Relaxed structures from a DFT study of TiCl4 adsorbed on Si-terminated C54-TiSi2(111)

They can include metastable forms and reference structures, such as a clean host or a free molecule. Learned potentials proposed many of the starting structures, and made any amorphous part.

A slab (Cl4Si48Ti25), relaxed in rev-vdW-DF2 with the first 30 atoms held:
77
Lattice="11.8869 0 0 -3.2621 11.4608 0 0 0 22.5" pbc="T T F"
Si 0.07 2.651 6
Si 6.014 2.651 6
Si 2.945 6.471 6
Si 8.889 6.471 6
Si -0.123 10.292 6
Si 5.82 10.292 6
Si 3.042 1.896 6.934
Si 8.986 1.896 6.934
Si -0.026 5.716 6.934
Si 5.917 5.716 6.934
Si 2.849 9.536 6.934
Si 8.792 9.536 6.934
Ti 5.072 0.384 7.256
Ti 11.016 0.384 7.256
Ti 2.004 4.204 7.256
Ti 7.947 4.204 7.256
Ti -1.065 8.024 7.256
Ti 4.879 8.024 7.256
Ti -0.968 3.448 8.19
Ti 4.975 3.448 8.19
Ti 1.907 7.269 8.19
Ti 7.85 7.269 8.19
Ti -1.162 11.089 8.19
Ti 4.782 11.089 8.19
Si 1.062 1.936 8.512
Si 7.005 1.936 8.512
Si 3.937 5.757 8.512
Si 9.88 5.757 8.512
Si 0.868 9.577 8.512
Si 6.812 9.577 8.512
Si 6.842 5.054 9.449
Si -2.136 8.861 9.45
Si 3.991 1.21 9.45
Si 9.929 1.22 9.46
Si 0.925 5.032 9.454
Si 3.784 8.872 9.455
Si 2.916 3.452 9.724
Si -0.137 7.282 9.726
Si 5.75 7.31 9.733
Si 2.722 11.101 9.73
Si 8.667 11.098 9.721
Si 8.84 3.48 9.753
Si -0.037 2.712 10.545
Si 5.89 2.709 10.495
Si 2.827 6.533 10.516
Si 8.814 6.556 10.53
Si -0.239 10.339 10.546
Si 5.692 10.342 10.534
Ti 1.984 1.175 11.109
Ti 7.919 1.187 11.136
Ti -1.08 5.011 11.14
Ti 1.803 8.821 11.141
Ti 7.758 8.855 11.123
Ti 4.849 4.982 11.155
Ti 4.909 0.432 11.888
Ti 10.913 0.454 11.889
Ti 1.831 4.256 11.88
Ti -1.181 8.12 11.87
Si 6.759 6.574 12.018
Ti 7.841 4.256 12.062
Ti 4.762 8.07 12.091
Si 3.762 2.726 12.245
Si 9.8 2.725 12.177
Si 3.622 10.399 12.246
Si 0.725 6.571 12.27
Si -2.311 10.393 12.271
Si 6.073 2.573 12.825
Si 0.223 2.585 12.92
Si 3.038 6.338 12.854
Si 9.068 6.546 12.894
Si 0.016 10.249 12.915
Si 5.928 10.386 12.884
Ti 6.548 6.14 14.492
Cl 8.013 4.17 14.617
Cl 5.027 8.037 14.651
Cl 4.855 4.829 15.231
Cl 7.95 7.237 15.862

A slab (Cl4Si48Ti25), relaxed in rev-vdW-DF2 with the first 30 atoms held:
77
Lattice="11.8869 0 0 -3.2621 11.4608 0 0 0 22.5" pbc="T T F"
Si 0.07 2.651 6
Si 6.014 2.651 6
Si 2.945 6.471 6
Si 8.889 6.471 6
Si -0.123 10.292 6
Si 5.82 10.292 6
Si 3.042 1.896 6.934
Si 8.986 1.896 6.934
Si -0.026 5.716 6.934
Si 5.917 5.716 6.934
Si 2.849 9.536 6.934
Si 8.792 9.536 6.934
Ti 5.072 0.384 7.256
Ti 11.016 0.384 7.256
Ti 2.004 4.204 7.256
Ti 7.947 4.204 7.256
Ti -1.065 8.024 7.256
Ti 4.879 8.024 7.256
Ti -0.968 3.448 8.19
Ti 4.975 3.448 8.19
Ti 1.907 7.269 8.19
Ti 7.85 7.269 8.19
Ti -1.162 11.089 8.19
Ti 4.782 11.089 8.19
Si 1.062 1.936 8.512
Si 7.005 1.936 8.512
Si 3.937 5.757 8.512
Si 9.88 5.757 8.512
Si 0.868 9.577 8.512
Si 6.812 9.577 8.512
Si 0.913 5.042 9.447
Si -2.139 8.861 9.446
Si 3.988 1.213 9.459
Si 9.942 1.205 9.459
Si 6.873 5.025 9.46
Si 3.813 8.852 9.456
Si 2.905 3.473 9.748
Si 8.865 3.454 9.734
Si -0.168 7.282 9.715
Si 5.807 7.265 9.723
Si 2.719 11.092 9.739
Si 8.674 11.093 9.719
Si -0.042 2.72 10.497
Si 5.904 2.707 10.547
Si 2.814 6.52 10.55
Si 8.775 6.528 10.543
Si 5.708 10.338 10.538
Si -0.263 10.355 10.581
Ti 1.974 1.201 11.104
Ti 7.933 1.171 11.127
Ti -1.082 4.986 11.124
Ti 4.87 5.016 11.145
Ti 1.81 8.834 11.111
Ti 7.759 8.835 11.126
Ti 4.901 0.397 11.924
Ti 10.905 0.408 11.896
Ti 7.798 4.255 11.901
Ti -1.218 8.069 11.895
Ti 4.794 8.122 11.86
Ti 1.88 4.263 12.045
Si 3.853 2.722 12.188
Si 9.738 2.723 12.245
Si 0.776 6.586 12.189
Si 6.707 6.572 12.273
Si -2.176 10.393 12.275
Si 3.625 10.381 12.273
Si 0.16 2.546 12.827
Si 6.163 2.551 12.912
Si 9.043 6.377 12.911
Si 3.178 6.522 12.891
Si 5.962 10.265 12.905
Si 0.165 10.038 13.057
Cl 2.033 4.165 14.657
Ti 1.282 6.417 14.773
Cl 0.652 8.979 15.018
Cl -0.784 5.833 15.427
Cl 2.76 6.941 16.366

A slab (Cl4Si48Ti25), relaxed in rev-vdW-DF2 with the first 30 atoms held:
77
Lattice="11.8869 0 0 -3.2621 11.4608 0 0 0 22.5" pbc="T T F"
Si 0.07 2.651 6
Si 6.014 2.651 6
Si 2.945 6.471 6
Si 8.889 6.471 6
Si -0.123 10.292 6
Si 5.82 10.292 6
Si 3.042 1.896 6.934
Si 8.986 1.896 6.934
Si -0.026 5.716 6.934
Si 5.917 5.716 6.934
Si 2.849 9.536 6.934
Si 8.792 9.536 6.934
Ti 5.072 0.384 7.256
Ti 11.016 0.384 7.256
Ti 2.004 4.204 7.256
Ti 7.947 4.204 7.256
Ti -1.065 8.024 7.256
Ti 4.879 8.024 7.256
Ti -0.968 3.448 8.19
Ti 4.975 3.448 8.19
Ti 1.907 7.269 8.19
Ti 7.85 7.269 8.19
Ti -1.162 11.089 8.19
Ti 4.782 11.089 8.19
Si 1.062 1.936 8.512
Si 7.005 1.936 8.512
Si 3.937 5.757 8.512
Si 9.88 5.757 8.512
Si 0.868 9.577 8.512
Si 6.812 9.577 8.512
Si 6.856 5.047 9.438
Si 3.992 1.209 9.459
Si 9.929 1.227 9.49
Si 0.927 5.027 9.463
Si -2.13 8.858 9.461
Si 3.802 8.856 9.45
Si 2.925 3.461 9.723
Si 8.841 3.472 9.728
Si -0.143 7.276 9.739
Si 5.788 7.28 9.703
Si 2.734 11.106 9.729
Si 8.655 11.103 9.753
Si -0.03 2.713 10.467
Si 5.883 2.718 10.511
Si 2.805 6.519 10.549
Si 8.766 6.514 10.534
Si -0.209 10.353 10.555
Si 5.686 10.374 10.572
Ti 7.912 1.216 11.122
Ti 4.858 5.006 11.11
Ti 7.742 8.823 11.132
Ti 1.992 1.187 11.153
Ti -1.089 4.992 11.177
Ti 1.836 8.847 11.161
Ti 4.963 0.419 11.905
Ti 1.892 4.278 11.878
Ti 7.789 4.278 11.9
Ti 4.706 8.032 11.852
Ti -1.173 8.072 11.902
Ti 10.86 0.36 12.062
Si 6.695 6.562 12.204
Si -2.265 10.345 12.198
Si 3.812 2.726 12.258
Si 0.767 6.565 12.254
Si 3.862 10.443 12.297
Si 9.664 2.662 12.426
Si 0.14 2.714 12.781
Si 6.133 2.604 12.859
Si 3.101 6.398 12.922
Si 9.026 6.447 12.89
Si 0.044 10.22 12.924
Si 6.125 9.795 13.025
Ti 8.789 0.458 14.307
Cl 11.184 0.49 14.601
Cl 9.039 2.909 14.692
Cl 5.964 9.6 15.27
Cl 6.817 0.462 15.43

A slab (Cl4Si48Ti25), relaxed in rev-vdW-DF2 with the first 30 atoms held:
77
Lattice="11.8869 0 0 -3.2621 11.4608 0 0 0 22.5" pbc="T T F"
Si 0.07 2.651 6
Si 6.014 2.651 6
Si 2.945 6.471 6
Si 8.889 6.471 6
Si -0.123 10.292 6
Si 5.82 10.292 6
Si 3.042 1.896 6.934
Si 8.986 1.896 6.934
Si -0.026 5.716 6.934
Si 5.917 5.716 6.934
Si 2.849 9.536 6.934
Si 8.792 9.536 6.934
Ti 5.072 0.384 7.256
Ti 11.016 0.384 7.256
Ti 2.004 4.204 7.256
Ti 7.947 4.204 7.256
Ti -1.065 8.024 7.256
Ti 4.879 8.024 7.256
Ti -0.968 3.448 8.19
Ti 4.975 3.448 8.19
Ti 1.907 7.269 8.19
Ti 7.85 7.269 8.19
Ti -1.162 11.089 8.19
Ti 4.782 11.089 8.19
Si 1.062 1.936 8.512
Si 7.005 1.936 8.512
Si 3.937 5.757 8.512
Si 9.88 5.757 8.512
Si 0.868 9.577 8.512
Si 6.812 9.577 8.512
Si 6.851 5.05 9.436
Si 3.803 8.854 9.45
Si 3.991 1.206 9.458
Si 9.934 1.23 9.486
Si 0.932 5.032 9.458
Si -2.132 8.856 9.462
Si 2.929 3.463 9.724
Si 8.82 3.477 9.717
Si -0.143 7.275 9.736
Si 5.79 7.283 9.703
Si 2.731 11.101 9.724
Si 8.658 11.103 9.76
Si -0.008 2.733 10.466
Si 5.883 2.719 10.508
Si 8.766 6.51 10.537
Si 2.808 6.518 10.55
Si -0.218 10.346 10.556
Si 5.691 10.372 10.575
Ti 7.908 1.208 11.099
Ti 4.86 5.002 11.115
Ti 7.743 8.821 11.144
Ti 1.992 1.184 11.153
Ti -1.075 5 11.161
Ti 1.835 8.844 11.155
Ti 4.963 0.414 11.9
Ti 1.892 4.284 11.875
Ti 7.799 4.259 11.947
Ti 4.715 8.03 11.854
Ti -1.17 8.077 11.899
Ti 10.855 0.359 12.067
Si 6.705 6.553 12.205
Si -2.269 10.345 12.22
Si 3.801 2.722 12.259
Si 9.72 2.672 12.296
Si 0.769 6.571 12.258
Si 3.857 10.44 12.29
Si 0.172 2.688 12.787
Si 6.11 2.599 12.853
Si 3.099 6.407 12.924
Si 9.033 6.454 12.891
Si 0.048 10.223 12.925
Si 6.107 9.808 13.043
Ti 8.711 0.52 14.24
Cl 8.941 3.061 14.508
Cl 11.075 0.577 14.628
Cl 5.89 9.659 15.272
Cl 6.799 0.584 15.453
